Relaxed structures from a DFT study of interstitial H in amorphous In-Ga-Zn oxide (In:Ga:Zn = 3:2:1)

They can include metastable forms and reference structures, such as a clean host or a free molecule. Learned potentials proposed many of the starting structures, and made any amorphous part.

A periodic cell (Ga24HIn36O102Zn12, charge +1), relaxed in HSE06:
175
Lattice="13.0718 0 0 0 13.0718 0 0 0 13.0718" pbc="T T T"
In 2.162 12.846 0.185
O 8.986 1.549 0.304
O 3.546 2.617 0.317
O 9.51 6.657 0.313
O 11.011 3.922 0.363
O 4.407 12.974 0.373
In 12.604 2.688 0.452
Ga 11.114 5.745 0.495
Ga 5.965 8.914 0.452
O 2.312 10.665 0.504
Zn 9.721 8.554 0.577
O 7.82 9.225 0.64
Zn 9.184 3.435 0.756
O 6.569 6.118 0.877
H 3.075 10.657 1.103
O 11.713 0.943 1.233
Ga 4.809 1.556 1.167
Ga 2.352 3.708 1.234
Ga 1.008 9.366 1.188
O 3.057 5.488 1.288
Ga 5.534 11.81 1.349
O 7.282 12.287 1.417
O 1.024 7.603 1.707
O 12.681 10.557 1.657
O 1.904 0.165 2.205
O 0.588 3.245 2.19
O 11.589 5.986 2.242
O 5.667 8.822 2.276
O 8.609 3.986 2.53
O 9.84 9.011 2.533
O 4.295 11.183 2.497
In 7.178 5.46 2.752
O 5.097 1.107 2.911
Ga 11.443 0.64 3.039
O 3.012 3.367 2.987
In 7.676 9.067 3.033
O 1.994 9.753 2.96
O 10.319 12.278 3.042
Zn 8.334 12.654 3.078
Ga 4.045 9.28 3.199
In 11.244 10.367 3.224
In 1.159 11.653 3.336
In 12.607 4.63 3.479
In 3.409 5.559 3.487
O 8.319 6.996 3.451
O 11.034 2.38 3.625
O 3.341 7.604 3.626
In 1.462 1.864 3.655
O 5.468 4.877 3.704
In 10.508 7.171 3.656
Ga 9.258 2.854 3.791
In 1.181 7.873 3.834
O 8.176 1.37 3.902
O 7.652 11.022 3.884
O 12.998 0.463 4.047
O 1.268 5.747 4.131
O 12.17 8.502 4.069
In 4.243 12.395 4.184
In 4.548 2.687 4.277
O 12.635 11.116 4.614
O 3.099 1.231 4.821
O 11.248 5.48 4.811
O 4.437 10.063 4.817
O 0.277 3.23 5.064
O 2.365 11.707 5.149
O 7.261 8.817 5.159
O 3.515 4.525 5.437
Zn 8.039 7.134 5.599
Ga 7.854 10.547 5.645
O 9.466 3.104 5.662
In 11.513 2.408 5.829
O 9.902 7.538 5.835
In 7.587 1.684 5.863
O 5.849 2.87 5.852
Zn 12.633 9.534 5.858
Zn 2.783 9.87 5.882
Ga 12.715 12.555 5.92
In 1.503 4.724 6.019
In 5.504 5.102 6.011
O 1.346 8.581 5.969
Zn 5.497 9.001 6.015
O 7.53 5.398 6.098
O 4.942 12.797 6.133
O 11.081 0.374 6.161
O 9.591 10.45 6.221
O 5.055 7.138 6.289
O 7.858 12.698 6.34
Ga 11.337 6.399 6.418
In 2.85 0.09 6.657
O 0.83 0.675 6.741
O 13.039 5.711 7.054
O 12.602 11.128 7.149
O 11.941 8.174 7.178
O 6.662 10.465 7.233
In 8.763 4.354 7.329
In 9.801 12.233 7.258
Ga 6.255 12.27 7.271
O 3.892 9.246 7.481
In 9.992 8.856 7.623
O 7.994 2.463 7.76
O 10.429 5.489 7.794
O 11.955 2.673 7.926
O 1.979 3.945 7.893
Ga 4.206 7.292 7.887
In 0.73 7.591 7.851
O 3.132 1.505 8.189
In 0.919 2.146 8.225
O 4.894 5.249 8.157
O 8.127 8.153 8.331
In 3.956 3.383 8.408
O 2.531 6.764 8.404
O 2.954 11.978 8.487
O 10.364 10.637 8.829
O 6.529 0.052 8.862
Ga 3.693 10.356 8.921
Ga 12.178 11.115 8.917
O 9.377 0.216 8.981
In 11.949 4.739 8.997
Ga 6.96 1.825 9.112
O 8.083 4.998 9.333
In 6.737 9.329 9.266
In 10.834 1.527 9.512
O 5.677 3.048 9.519
O 5.241 7.666 9.451
O 12.226 12.873 9.525
O 0.038 6.571 9.658
Zn 8.868 6.886 9.686
Ga 2.983 0.317 9.754
In 6.127 5.693 9.845
O 10.441 7.952 9.824
O 5.273 10.704 9.835
In 1.866 5.402 9.879
O 12.974 9.808 9.917
Zn 8.045 12.288 9.942
O 10.432 3.531 9.966
O 1.329 1.224 10.092
O 0.39 3.794 10.097
O 2.768 9.336 10.111
O 3.021 3.585 10.487
Ga 8.773 3.814 10.624
Zn 9.846 9.703 10.555
O 4.442 0.91 10.724
O 7.988 2.115 10.669
O 8.054 10.427 10.654
Zn 3.801 7.987 10.918
In 12.202 8.025 11.037
Ga 13.027 0.322 11.146
O 7.464 6.954 11.086
Ga 1.503 2.885 11.317
In 1.452 10.38 11.265
O 2.769 12.098 11.273
In 5.03 12.103 11.421
In 4.779 2.864 11.494
O 11.458 1.296 11.6
O 5.368 4.87 11.575
O 2.701 6.417 11.56
O 7.138 12.761 11.67
O 10.839 9.317 12.243
O 0.204 11.898 12.191
Ga 7.518 1.361 12.334
O 8.381 4.365 12.298
O 12.341 6.406 12.398
O 0.747 8.787 12.419
O 0.984 1.47 12.513
Ga 7.897 6.11 12.639
O 4.764 7.962 12.602
O 1.178 4.104 12.825
In 8.016 11.165 12.817
O 10.011 11.881 12.781
O 5.696 10.673 12.913
Ga 10.463 0.546 13.013
Zn 11.74 10.896 12.994
O 6.106 2.213 13.067
In 4.59 5.975 13.067
In 1.244 6.489 13.07

A periodic cell (Ga24HIn36O102Zn12, charge -1), relaxed in r2SCAN:
175
Lattice="13.0718 0 0 0 13.0718 0 0 0 13.0718" pbc="T T T"
O 8.958 1.526 0.232
O 2.291 10.588 0.3
In 2.237 12.697 0.265
O 3.598 2.711 0.35
O 9.451 6.609 0.352
O 4.444 13.019 0.359
In 12.627 2.645 0.521
O 10.994 3.871 0.463
Ga 5.938 8.929 0.457
Ga 11.058 5.698 0.556
Zn 9.696 8.502 0.596
O 7.812 9.21 0.634
Zn 9.152 3.381 0.731
O 6.523 6.07 0.909
Ga 4.851 1.615 1.138
Ga 1.141 9.412 1.138
O 11.588 1.004 1.335
Ga 2.367 3.708 1.307
O 3.01 5.51 1.311
Ga 5.537 11.828 1.339
O 7.299 12.312 1.363
O 12.738 10.535 1.631
O 1.06 7.658 1.693
O 0.685 3.244 2.211
O 1.924 0.209 2.259
O 11.535 6 2.291
O 5.654 8.879 2.28
O 8.565 3.966 2.503
O 9.837 8.954 2.53
O 4.337 11.272 2.538
In 7.14 5.452 2.805
O 5.173 1.178 2.879
O 10.431 12.11 2.884
Zn 8.51 12.553 2.881
In 7.675 9.085 3.022
O 2.013 9.82 2.975
O 3.071 3.43 3.116
Ga 11.192 0.728 3.154
Ga 4.011 9.39 3.166
In 11.317 10.284 3.192
In 1.138 11.699 3.328
In 12.6 4.621 3.494
In 3.361 5.632 3.493
O 8.272 6.997 3.488
O 11.344 2.776 3.588
O 3.357 7.695 3.63
O 9.243 1.204 3.663
In 1.487 1.91 3.739
Ga 9.539 3.077 3.722
In 10.467 7.159 3.722
O 5.454 4.818 3.78
In 1.179 7.948 3.836
O 7.699 11.082 3.838
O 12.878 0.577 4.072
O 1.173 5.839 4.084
O 12.153 8.51 4.118
In 4.258 12.431 4.222
In 4.702 2.686 4.329
H 6.828 2.099 4.641
O 12.659 11.15 4.636
O 3.165 1.242 4.838
O 4.422 10.13 4.825
O 11.265 5.494 4.893
O 7.307 8.903 5.144
O 0.452 3.317 5.168
O 2.332 11.755 5.175
O 3.408 5.216 5.538
O 9.595 3.16 5.61
Ga 7.956 10.626 5.609
In 8.124 1.505 5.678
Zn 7.959 7.189 5.664
In 11.686 2.494 5.843
Ga 12.678 12.667 5.849
O 9.858 7.522 5.872
Zn 12.584 9.595 5.885
Zn 2.767 9.913 5.885
O 7.524 5.38 6.003
O 1.298 8.688 6.038
Zn 5.539 9.17 6.04
O 11.009 0.495 6.074
In 1.472 4.991 6.093
In 5.444 5.277 6.056
O 9.674 10.405 6.212
O 4.959 12.811 6.173
O 5.183 3.17 6.301
O 8.007 12.596 6.309
Ga 11.343 6.442 6.483
O 5.324 7.321 6.466
In 2.822 0.121 6.679
O 0.782 0.75 6.741
O 12.29 11.291 7.139
O 13 5.804 7.2
O 11.916 8.238 7.202
O 6.721 10.494 7.233
Ga 6.331 12.31 7.231
In 8.76 4.37 7.273
In 10.043 12.14 7.3
O 3.886 9.322 7.478
O 8.043 2.432 7.603
In 9.961 8.841 7.658
O 2.061 4.039 7.899
O 10.386 5.54 7.854
Ga 4.207 7.375 7.923
O 11.966 2.721 7.954
In 4.091 3.362 8.088
In 0.686 7.863 8.104
O 3.077 1.529 8.211
In 0.961 2.257 8.272
O 4.793 5.412 8.255
O 8.11 8.113 8.341
O 2.495 6.905 8.413
O 2.864 11.998 8.492
O 6.599 0.089 8.809
O 9.444 0.201 8.938
Ga 3.679 10.415 8.926
O 10.394 10.577 8.935
Ga 6.983 1.878 8.981
Ga 12.219 11.087 8.974
In 11.96 4.8 9.051
In 6.721 9.355 9.24
O 8.057 4.98 9.294
O 5.703 3.096 9.416
In 10.868 1.545 9.532
O 5.241 7.765 9.507
O 12.243 12.85 9.545
Zn 8.882 6.825 9.668
O 0.062 9.66 9.684
Ga 2.962 0.351 9.77
In 1.974 5.358 9.79
In 6.111 5.752 9.842
O 0.077 6.558 9.76
O 5.282 10.79 9.783
O 10.439 7.901 9.86
Zn 8.084 12.3 9.887
O 10.456 3.556 10.016
O 1.309 1.243 10.128
O 0.415 3.765 10.073
O 2.804 9.355 10.12
O 3.01 3.564 10.525
O 8.011 2.113 10.566
Ga 8.765 3.824 10.598
Zn 9.817 9.643 10.604
O 8.051 10.424 10.626
O 4.49 0.929 10.657
Zn 3.791 7.994 10.945
O 7.492 6.94 11.094
In 12.178 7.952 11.1
Ga 13.054 0.309 11.18
O 2.781 12.144 11.248
In 1.499 10.339 11.343
Ga 1.508 2.876 11.37
In 4.793 2.886 11.396
In 5.022 12.126 11.408
O 11.483 1.299 11.636
O 5.445 4.87 11.585
O 2.749 6.379 11.563
O 7.15 12.753 11.6
O 0.091 11.795 12.079
Ga 7.514 1.363 12.229
O 8.367 4.332 12.287
O 0.714 8.642 12.341
O 10.818 9.28 12.273
O 12.282 6.312 12.444
O 1.011 1.393 12.58
O 4.778 7.938 12.607
Ga 7.84 6.065 12.656
In 8.006 11.15 12.768
O 10.007 11.868 12.758
O 1.162 4.079 12.855
O 5.716 10.689 12.894
Ga 10.464 0.532 13.031
O 6.127 2.232 12.985
In 4.538 5.935 13.047
Zn 11.713 10.871 13.037
In 1.219 6.482 13.054

A periodic cell (Ga24HIn36O102Zn12, charge -1), relaxed in HSE06:
175
Lattice="13.0718 0 0 0 13.0718 0 0 0 13.0718" pbc="T T T"
O 8.949 1.534 0.206
O 9.461 6.605 0.343
O 2.267 10.604 0.301
In 2.219 12.701 0.266
O 3.579 2.703 0.358
O 4.426 13.021 0.379
O 11.011 3.877 0.455
Ga 5.939 8.948 0.462
In 12.632 2.647 0.552
Ga 11.071 5.702 0.551
Zn 9.686 8.501 0.59
O 7.808 9.232 0.63
Zn 9.17 3.38 0.731
O 6.536 6.024 0.91
Ga 4.845 1.624 1.134
Ga 1.13 9.411 1.124
O 11.56 1.023 1.328
Ga 2.368 3.715 1.312
O 3.039 5.5 1.313
Ga 5.529 11.838 1.346
O 7.293 12.299 1.377
O 12.726 10.51 1.612
O 1.078 7.659 1.676
O 0.69 3.241 2.224
O 1.862 0.192 2.255
O 11.537 6 2.287
O 5.665 8.894 2.284
O 8.561 3.95 2.512
O 9.84 8.95 2.537
O 4.358 11.283 2.572
In 7.146 5.435 2.805
O 5.172 1.213 2.877
O 10.446 12.099 2.885
Zn 8.523 12.533 2.89
In 7.682 9.078 3.03
O 2.022 9.809 2.968
Ga 11.188 0.722 3.146
O 3.06 3.437 3.127
Ga 4.018 9.38 3.176
In 11.334 10.283 3.172
In 1.176 11.672 3.346
In 12.595 4.628 3.495
In 3.364 5.63 3.494
O 8.277 6.984 3.478
O 11.342 2.808 3.588
O 3.353 7.685 3.607
O 9.274 1.196 3.669
In 1.471 1.905 3.743
Ga 9.54 3.067 3.731
In 10.481 7.17 3.713
O 5.458 4.83 3.783
In 1.185 7.937 3.818
O 7.727 11.056 3.851
O 12.841 0.622 4.108
O 1.171 5.836 4.075
O 12.165 8.522 4.101
In 4.261 12.423 4.247
In 4.677 2.691 4.321
H 6.86 2.088 4.641
O 12.676 11.166 4.614
O 3.153 1.227 4.822
O 4.419 10.106 4.834
O 11.275 5.527 4.875
O 7.307 8.889 5.143
O 0.448 3.315 5.169
O 2.351 11.747 5.186
O 3.398 5.227 5.534
O 9.606 3.147 5.618
Zn 7.984 7.173 5.636
Ga 7.957 10.606 5.621
In 8.133 1.507 5.693
In 11.696 2.466 5.828
O 9.866 7.528 5.876
Zn 12.601 9.593 5.873
Zn 2.774 9.894 5.904
Ga 12.679 12.664 5.855
O 7.51 5.384 6.032
O 1.3 8.67 6.025
Zn 5.543 9.153 6.046
O 11.017 0.484 6.118
In 1.472 4.971 6.078
In 5.434 5.285 6.051
O 9.66 10.402 6.247
O 4.957 12.813 6.173
O 5.154 3.185 6.276
O 8.011 12.602 6.308
Ga 11.346 6.441 6.476
O 5.291 7.314 6.474
In 2.825 0.123 6.683
O 0.796 0.737 6.744
O 12.306 11.272 7.123
O 13.016 5.809 7.179
O 11.919 8.229 7.198
O 6.714 10.502 7.223
Ga 6.339 12.317 7.22
In 8.757 4.371 7.274
In 10.041 12.131 7.313
O 3.881 9.323 7.506
O 8.022 2.449 7.599
In 9.975 8.838 7.668
O 10.406 5.502 7.825
O 11.992 2.706 7.94
O 2.059 4.036 7.895
Ga 4.207 7.376 7.946
In 4.084 3.372 8.067
In 0.679 7.817 8.077
O 3.077 1.536 8.206
In 0.973 2.251 8.268
O 4.801 5.411 8.261
O 8.123 8.158 8.373
O 2.498 6.919 8.46
O 2.885 12.012 8.499
O 6.603 0.102 8.79
O 9.454 0.193 8.941
Ga 3.687 10.427 8.944
O 10.421 10.574 8.929
Ga 6.963 1.89 8.973
In 11.963 4.778 9.032
Ga 12.241 11.08 8.958
In 6.719 9.376 9.25
O 8.059 4.987 9.295
O 5.668 3.086 9.405
In 10.885 1.529 9.505
O 5.257 7.767 9.515
O 12.262 12.846 9.52
O 0.059 6.545 9.743
Zn 8.861 6.853 9.693
O 0.082 9.662 9.68
Ga 2.959 0.362 9.774
In 1.962 5.359 9.803
In 6.11 5.746 9.848
O 5.295 10.809 9.791
O 10.444 7.9 9.861
Zn 8.067 12.321 9.895
O 10.45 3.531 9.974
O 1.306 1.253 10.126
O 0.411 3.778 10.071
O 2.846 9.396 10.175
O 2.985 3.573 10.546
O 7.98 2.125 10.556
Ga 8.772 3.816 10.581
Zn 9.822 9.655 10.595
O 8.054 10.439 10.631
O 4.484 0.928 10.665
Zn 3.798 7.99 10.96
O 7.481 6.915 11.11
In 12.182 7.953 11.088
Ga 13.047 0.31 11.165
In 1.492 10.347 11.347
O 2.771 12.163 11.262
Ga 1.484 2.887 11.38
In 4.769 2.889 11.386
In 5.005 12.132 11.42
O 11.463 1.271 11.602
O 5.417 4.869 11.575
O 2.737 6.384 11.57
O 7.134 12.762 11.612
O 0.083 11.797 12.06
Ga 7.498 1.38 12.217
O 8.392 4.325 12.272
O 0.707 8.65 12.331
O 10.815 9.275 12.264
O 12.292 6.331 12.446
O 0.98 1.403 12.575
O 4.8 7.927 12.623
Ga 7.852 6.044 12.662
In 7.998 11.168 12.773
O 9.994 11.873 12.773
O 1.15 4.081 12.873
O 5.701 10.702 12.903
Ga 10.454 0.54 13.012
O 6.101 2.233 12.966
In 1.22 6.492 13.046
Zn 11.707 10.869 13.017
In 4.554 5.934 13.054

A periodic cell (Ga24HIn36O102Zn12, charge -1), relaxed in r2SCAN:
175
Lattice="13.0718 0 0 0 13.0718 0 0 0 13.0718" pbc="T T T"
O 3.584 2.834 0.194
O 8.988 1.535 0.278
O 9.445 6.632 0.336
O 2.269 10.581 0.328
In 2.254 12.694 0.257
O 4.446 0.043 0.382
In 12.598 2.642 0.41
O 10.977 3.876 0.421
Ga 11.055 5.706 0.505
Ga 5.887 8.966 0.465
Zn 9.686 8.524 0.599
O 7.773 9.208 0.669
Zn 9.157 3.399 0.824
O 6.535 6.03 0.835
Ga 4.868 1.792 1.009
O 11.723 0.892 1.228
Ga 2.304 3.74 1.199
Ga 1.089 9.429 1.156
O 2.993 5.541 1.254
Ga 5.475 11.919 1.398
O 7.259 12.319 1.477
O 12.668 10.539 1.62
O 1.029 7.665 1.698
O 1.861 0.228 2.203
O 0.554 3.237 2.162
O 11.55 6.004 2.238
O 5.603 8.885 2.282
O 9.824 9.037 2.528
O 8.604 3.93 2.603
O 4.315 11.347 2.642
O 5.4 1.686 2.687
In 7.185 5.434 2.725
Ga 11.449 0.663 3.043
O 2.936 3.435 2.972
In 7.648 9.095 3.037
O 2.016 9.806 2.983
O 10.307 12.304 3.052
Zn 8.322 12.695 3.112
Ga 3.98 9.385 3.168
In 11.269 10.398 3.203
In 3.353 5.63 3.438
O 8.289 7.005 3.439
In 1.269 11.718 3.391
In 12.571 4.609 3.452
O 11.064 2.414 3.591
In 1.496 1.886 3.664
O 5.451 4.916 3.707
In 10.496 7.202 3.669
O 3.327 7.673 3.655
In 1.148 7.921 3.826
Ga 9.293 2.873 3.943
O 7.647 11.053 3.907
O 12.992 0.513 4.088
O 8.291 1.346 4.093
O 1.22 5.798 4.093
O 12.148 8.554 4.08
In 4.519 2.752 4.197
H 5.963 0.337 4.534
In 4.511 12.233 4.52
O 12.682 11.141 4.603
O 3.183 1.182 4.814
O 11.333 5.581 4.821
O 4.462 10.041 4.855
O 0.344 3.276 5.057
O 7.301 8.842 5.164
O 2.396 11.665 5.223
O 3.473 4.655 5.397
Zn 8.024 7.127 5.601
O 9.76 3.319 5.681
Ga 7.873 10.596 5.681
In 7.088 1.335 5.785
In 11.641 2.382 5.837
O 9.88 7.542 5.833
In 5.479 5.212 5.933
Zn 12.61 9.552 5.86
Zn 2.77 9.827 5.911
Ga 12.679 12.564 5.917
In 1.475 4.857 6.025
O 7.529 5.352 6.019
O 1.308 8.586 6.009
O 11.042 0.377 6.133
O 5.495 2.875 6.084
Zn 5.556 9.046 6.07
O 9.635 10.459 6.218
O 5.069 7.217 6.28
Ga 11.33 6.419 6.461
O 7.744 12.47 6.487
O 4.804 12.543 6.631
In 2.736 0.059 6.704
O 0.747 0.746 6.739
O 12.524 11.138 7.145
In 8.771 4.256 7.248
O 13.014 5.732 7.152
O 11.913 8.191 7.189
O 6.703 10.258 7.346
In 9.803 12.246 7.286
O 7.927 2.306 7.48
O 3.857 9.262 7.495
In 9.963 8.865 7.623
Ga 6.189 12.004 7.645
O 2.123 3.978 7.821
O 11.985 2.693 7.941
In 4.169 3.257 7.928
O 10.364 5.554 7.858
Ga 4.183 7.322 7.869
In 0.687 7.752 8.026
O 4.879 5.289 8.088
O 3.095 1.49 8.19
In 0.981 2.243 8.271
O 8.14 8.037 8.308
O 2.507 6.812 8.375
O 2.703 11.93 8.558
Ga 3.637 10.392 8.92
O 10.351 10.619 8.897
Ga 12.198 11.07 8.943
O 6.66 0.004 9.026
O 9.418 0.252 9.009
Ga 7.073 1.79 9.012
In 11.973 4.777 9.004
O 5.734 3.007 9.31
O 8.094 4.869 9.252
In 6.756 9.22 9.328
O 5.237 7.662 9.441
In 10.925 1.539 9.514
Zn 8.986 6.722 9.531
O 12.235 12.833 9.534
In 6.167 5.685 9.726
O 0.093 6.529 9.724
O 5.3 10.809 9.68
Ga 2.95 0.296 9.772
In 1.979 5.312 9.773
O 10.457 7.912 9.823
O 0.015 9.669 9.757
O 10.5 3.55 10.009
O 0.437 3.727 10.02
Zn 8.192 12.237 10.019
O 1.319 1.206 10.106
O 2.824 9.323 10.143
O 3.009 3.544 10.448
O 4.476 0.9 10.628
O 8.071 2.11 10.577
Ga 8.825 3.812 10.631
Zn 9.805 9.615 10.587
O 8.028 10.367 10.693
Zn 3.798 7.936 10.916
O 7.558 6.896 10.976
In 12.194 7.972 11.052
Ga 13.064 0.288 11.164
Ga 1.547 2.846 11.341
In 4.809 2.889 11.263
In 1.506 10.328 11.347
O 2.821 12.108 11.28
In 5.067 12.133 11.398
O 5.434 4.885 11.463
O 2.747 6.355 11.54
O 11.498 1.301 11.625
O 7.197 12.742 11.695
O 0.105 11.792 12.079
Ga 7.561 1.382 12.241
O 8.405 4.332 12.306
O 0.716 8.635 12.35
O 10.806 9.268 12.259
O 12.282 6.321 12.395
O 1.038 1.399 12.543
O 4.837 7.915 12.548
Ga 7.858 6.08 12.585
O 6.141 2.301 12.821
O 1.119 4.087 12.787
O 9.994 11.858 12.767
O 5.669 10.739 12.948
In 7.993 11.169 12.903
Ga 10.469 0.518 13.012
In 4.55 5.897 12.983
In 1.211 6.527 13.029
Zn 11.715 10.852 12.993

A periodic cell (Ga24HIn36O102Zn12, charge -1), relaxed in HSE06:
175
Lattice="13.0718 0 0 0 13.0718 0 0 0 13.0718" pbc="T T T"
O 3.567 2.824 0.191
O 8.977 1.54 0.256
O 9.46 6.631 0.326
O 2.259 10.586 0.336
In 2.227 12.689 0.261
O 4.429 0.047 0.411
In 12.595 2.649 0.436
O 10.992 3.89 0.421
Ga 11.077 5.719 0.488
Ga 5.896 8.982 0.469
Zn 9.684 8.529 0.59
O 7.777 9.234 0.667
Zn 9.173 3.396 0.826
O 6.554 5.992 0.835
Ga 4.863 1.801 1.005
O 11.694 0.913 1.234
Ga 2.315 3.756 1.194
Ga 1.083 9.431 1.157
O 3.036 5.539 1.256
Ga 5.466 11.916 1.399
O 7.25 12.304 1.489
O 12.65 10.508 1.609
O 1.055 7.665 1.693
O 1.833 0.206 2.202
O 0.538 3.244 2.174
O 11.567 6.017 2.222
O 5.618 8.889 2.284
O 9.831 9.027 2.536
O 8.6 3.911 2.613
O 5.418 1.79 2.674
In 7.191 5.416 2.727
O 4.328 11.332 2.654
Ga 11.452 0.639 3.048
O 2.911 3.446 2.971
In 7.657 9.083 3.042
O 2.016 9.809 2.991
O 10.32 12.277 3.063
Zn 8.327 12.672 3.128
Ga 3.987 9.381 3.17
In 11.289 10.384 3.198
In 12.59 4.64 3.444
In 3.368 5.637 3.432
O 8.297 6.991 3.427
In 1.292 11.714 3.423
In 1.475 1.88 3.648
O 11.033 2.362 3.62
O 3.327 7.672 3.636
O 5.459 4.955 3.719
In 10.509 7.209 3.651
In 1.16 7.917 3.812
O 7.666 11.022 3.915
Ga 9.276 2.847 3.956
O 12.994 0.503 4.092
O 8.259 1.335 4.114
O 1.233 5.798 4.094
O 12.162 8.551 4.074
In 4.485 2.757 4.196
H 5.938 0.317 4.464
In 4.522 12.201 4.531
O 12.696 11.138 4.61
O 3.15 1.199 4.801
O 11.324 5.589 4.789
O 4.465 10.027 4.861
O 0.315 3.268 5.038
O 7.303 8.824 5.164
O 2.428 11.666 5.238
O 3.48 4.65 5.38
Zn 8.05 7.109 5.575
O 9.753 3.312 5.688
Ga 7.873 10.573 5.688
In 7.045 1.328 5.781
In 11.624 2.371 5.834
O 9.892 7.546 5.835
In 5.476 5.216 5.932
Zn 12.628 9.546 5.867
Zn 2.781 9.817 5.931
Ga 12.69 12.553 5.939
In 1.484 4.791 5.99
O 7.518 5.355 6.041
O 1.322 8.561 5.987
O 5.473 2.864 6.067
Zn 5.559 9.018 6.063
O 11.059 0.364 6.168
O 9.619 10.457 6.249
O 5.041 7.206 6.29
Ga 11.314 6.399 6.439
O 7.734 12.474 6.472
O 4.829 12.603 6.613
In 2.755 0.079 6.7
O 0.766 0.732 6.749
O 13.023 5.699 7.091
In 8.757 4.247 7.246
O 11.928 8.169 7.185
O 12.568 11.123 7.161
O 6.68 10.267 7.333
In 9.778 12.254 7.279
O 7.884 2.313 7.466
O 3.847 9.257 7.523
In 9.986 8.864 7.635
Ga 6.192 12.016 7.627
O 2.122 3.96 7.802
O 10.384 5.51 7.826
O 12.007 2.678 7.934
In 4.166 3.263 7.921
Ga 4.194 7.323 7.891
In 0.705 7.61 7.906
O 4.904 5.278 8.087
O 3.099 1.498 8.193
In 0.99 2.233 8.275
O 8.154 8.085 8.335
O 2.529 6.794 8.406
O 2.749 11.946 8.554
Ga 3.637 10.392 8.944
O 10.358 10.629 8.882
O 6.663 0.002 9.011
O 9.425 0.25 9.002
Ga 7.05 1.792 9.004
In 11.971 4.753 8.986
Ga 12.193 11.094 8.951
O 8.096 4.878 9.247
O 5.704 2.992 9.311
In 6.753 9.248 9.323
O 5.255 7.664 9.447
In 10.931 1.528 9.504
O 12.241 12.855 9.541
Zn 8.962 6.759 9.562
In 6.167 5.68 9.735
O 0.082 6.524 9.675
O 5.3 10.806 9.704
Ga 2.951 0.302 9.777
In 1.968 5.32 9.802
O 10.467 7.917 9.814
O 13.035 9.765 9.884
O 10.492 3.531 9.976
O 0.437 3.745 10.019
Zn 8.182 12.25 10.024
O 1.323 1.217 10.113
O 2.829 9.352 10.184
O 2.989 3.559 10.464
O 4.474 0.894 10.637
O 8.051 2.115 10.561
Ga 8.826 3.805 10.612
Zn 9.818 9.631 10.577
O 8.032 10.375 10.688
Zn 3.801 7.95 10.934
O 7.551 6.867 10.992
In 12.211 7.995 11.024
Ga 13.06 0.309 11.173
In 4.785 2.889 11.258
O 2.815 12.121 11.294
Ga 1.529 2.867 11.354
In 1.491 10.346 11.369
In 5.052 12.135 11.41
O 5.403 4.885 11.452
O 2.736 6.37 11.549
O 11.481 1.3 11.615
O 7.184 12.748 11.702
O 0.128 11.847 12.133
Ga 7.548 1.395 12.226
O 8.429 4.321 12.292
O 10.805 9.274 12.251
O 12.293 6.344 12.374
O 0.718 8.637 12.356
O 1.015 1.434 12.544
Ga 7.876 6.058 12.593
O 4.862 7.911 12.558
O 6.119 2.296 12.798
O 1.115 4.107 12.808
O 9.986 11.869 12.773
In 7.99 11.19 12.908
Ga 10.461 0.529 13.004
In 4.573 5.905 12.987
In 1.21 6.551 13.022
O 5.659 10.748 12.95
Zn 11.716 10.857 12.975
